Relaxed surfaces of GeCu2Te3 (Cc)

Miller indices refer to the conventional cell with roughly a = 7.2 Å, b = 12.6 Å, c = 7.3 Å, beta = 109.1°. A slab's termination, or an adsorbate's site, needn't be the most stable one. Unless it was free, the lattice is the bulk crystal's, which may come from another functional.

A (001) slab (8 Cu, 4 Ge and 12 Te atoms), relaxed in r2SCAN+rVV10 with the first 12 atoms held:
24
Lattice="7.2736 0 0 3.6368 6.3118 0 0 0 25.5492" pbc="T T F"
Cu 7.172 1.058 10.577
Cu 3.628 3.137 10.61
Ge 7.273 5.221 10.7
Te 2.315 1.12 11.445
Te 5.991 3.106 11.524
Te 9.761 5.242 11.482
Cu 9.598 5.254 14.025
Ge 2.426 1.09 14.148
Cu 6.054 3.175 14.057
Te 4.914 1.07 14.929
Te 4.741 5.191 14.892
Te 8.417 3.206 14.972
Ge 4.789 1.043 6.735
Cu 8.424 3.118 7.781
Cu 4.746 5.222 7.787
Te 7.141 1.027 8.017
Te 3.601 3.054 8.049
Te 7.217 5.272 8.038
Cu 4.803 1.076 17.493
Cu 8.465 3.148 17.532
Ge 4.819 5.291 17.594
Te 7.192 1.108 18.402
Te 3.598 3.144 18.411
Te 7.304 5.267 18.372

A (13-1) slab (12 Cu, 6 Ge and 18 Te atoms), relaxed in r2SCAN+rVV10 with the first 12 atoms held:
36
Lattice="8.4312 0 0 -2.1517 10.929 0 0 0 22.0915" pbc="T T F"
Cu 1.89 3.021 10.594
Ge 6.264 3.012 10.628
Cu -0.233 6.671 10.585
Ge 4.142 6.699 10.565
Cu 1.94 10.346 10.638
Cu 6.156 10.368 10.607
Te 1.984 0.605 11.394
Te 1.868 7.913 11.387
Te 6.2 0.547 11.475
Te 3.99 4.191 11.498
Te -0.096 4.318 11.526
Te 6.213 7.981 11.497
Ge -0.143 1.789 6.72
Ge -0.187 9.165 6.678
Cu 3.943 1.787 7.798
Cu 6.198 5.45 7.812
Cu 1.851 5.506 7.775
Cu 4.054 9.16 7.757
Te 4.035 6.674 7.929
Te 1.83 3.047 8.028
Te 6.135 2.975 7.967
Te -0.211 6.831 8.03
Te 1.86 10.265 8.049
Te 6.203 10.36 8.07
Ge 2.02 0.701 14.016
Cu 6.2 0.661 14.03
Cu 6.084 7.874 14.046
Cu -0.142 4.219 14.082
Cu 4.097 4.297 14.063
Ge 2.048 7.86 14.07
Te 6.217 5.471 14.758
Te 4.141 1.898 14.95
Te 1.969 5.411 14.949
Te -0.19 9.081 14.89
Te 4.099 9.194 14.942
Te -0.13 1.808 15.004

A (100) slab (12 Cu, 6 Ge and 18 Te atoms), relaxed in r2SCAN+rVV10 with the first 12 atoms held:
36
Lattice="7.3075 0 0 0 12.6235 0 0 0 22.1229" pbc="T T F"
Te 6.026 1.12 10.561
Te 2.434 3.206 10.624
Te 6.088 9.418 10.624
Te 2.372 11.503 10.561
Te 6.004 5.242 10.736
Te 2.35 7.382 10.736
Cu 1.149 5.254 11.425
Cu 4.803 7.369 11.425
Cu 4.803 3.137 11.523
Cu 1.149 9.487 11.523
Ge 1.232 1.09 11.562
Ge 4.886 11.533 11.562
Te 7.219 3.09 7.095
Te 3.565 9.534 7.095
Te 3.563 5.232 7.156
Te 7.217 7.391 7.156
Te 3.544 1.082 7.348
Te 7.198 11.541 7.348
Cu 5.965 1.026 8.001
Cu 2.312 11.597 8.001
Cu 2.291 3.174 8.067
Ge 6.071 5.174 8.131
Ge 2.417 7.449 8.131
Cu 5.945 9.449 8.067
Te 1.364 5.375 13.99
Te 5.018 7.249 13.99
Te 4.879 3.25 14.098
Te 1.226 9.374 14.098
Te 1.182 1.084 14.195
Te 4.836 11.539 14.195
Cu 3.669 1.11 14.258
Cu 0.041 3.308 14.3
Cu 3.695 9.316 14.3
Cu 0.016 11.514 14.258
Ge 3.705 5.304 15.395
Ge 0.052 7.319 15.395

A (110) slab (8 Cu, 4 Ge and 12 Te atoms), relaxed in r2SCAN+rVV10 with the first 10 atoms held:
24
Lattice="7.2845 0 0 1.2087 7.2068 0 0 0 26.044" pbc="T T F"
Cu 6.983 1.216 10.949
Te 2.091 2.032 11.263
Cu 2.183 4.504 11.874
Te 4.55 5.324 12.285
Cu 3.412 0.593 12.885
Te 5.776 1.5 13.159
Cu 5.804 3.896 13.982
Te 0.922 4.734 14.1
Ge 6.969 0.08 14.993
Te 2.26 0.805 15.17
Te 2.117 3.107 7.143
Te 4.642 6.541 8.1
Cu 2.518 5.226 8.401
Ge 3.338 1.885 8.974
Te 5.916 2.609 9.08
Ge 5.81 5.103 9.991
Te 8.266 6.003 10.215
Ge 2.064 3.34 16.102
Te 4.586 4.161 16.213
Cu 4.944 6.595 16.599
Te 5.943 0.26 17.432
Cu 6.125 2.729 17.537
Cu 6.664 5.056 17.707
Te 1.081 3.388 18.502
